Relaxed structures from a DFT study of the aqueous cleavage of the Si-Si bond of SiH2(SiH3)-SiH3 (a cluster model of silicon) by HF with HCl; 3 further explicit waters, its parts already together

They can include metastable forms and fragments. Learned potentials proposed many of the starting structures.

The reactants' complex (1 Cl, 1 F, 16 H, 3 O and 3 Si atoms, singlet), relaxed in B3LYP-D4 in a continuum of water:
24
pbc="F F F"
Si 2.011 -0.314 1.779
Si 1.699 -0.524 -0.537
Si 2.406 1.394 -1.698
F -2.487 -1.716 -1.269
Cl -0.719 2.227 -0.122
O -1.985 0.414 -2.206
O -1.838 -1.847 1.235
O -1.818 0.439 2.024
H 3.467 -0.293 2.085
H 1.406 0.932 2.312
H 1.408 -1.47 2.499
H 2.531 -1.68 -0.984
H 0.289 -0.864 -0.845
H 3.732 1.118 -2.324
H 2.581 2.556 -0.792
H 1.466 1.759 -2.788
H -2.061 -1.829 0.259
H -2.273 -0.766 -1.68
H -2.795 0.856 -2.511
H -1.579 1.025 -1.525
H -0.959 -2.254 1.319
H -1.792 -0.747 1.622
H -1.269 0.536 2.82
H -1.421 1.049 1.327

The products' complex (1 Cl, 1 F, 16 H, 3 O and 3 Si atoms, singlet), relaxed in B3LYP-D4 in a continuum of water:
24
pbc="F F F"
Si -0.183 2.073 -2.111
Si -0.08 -0.269 -2.049
Si 2.937 0.135 0.741
F 1.355 -0.653 -2.796
Cl -2.72 0.358 -0.713
O -1.022 1.093 1.771
O -0.643 -1.293 2.442
O -2.191 -2.329 0.753
H -1.333 2.54 -2.926
H 1.062 2.601 -2.743
H -0.273 2.653 -0.749
H -1.074 -0.987 -2.873
H 0.084 -0.865 -0.707
H 2.313 -0.979 1.497
H 3.471 -0.377 -0.544
H 4.041 0.717 1.543
H -0.728 -0.269 2.195
H 1.916 1.179 0.474
H -0.219 1.544 1.46
H -2.418 -1.537 0.2
H -1.248 -1.797 1.744
H 0.281 -1.561 2.285
H -1.749 -2.947 0.149
H -1.579 0.97 0.959
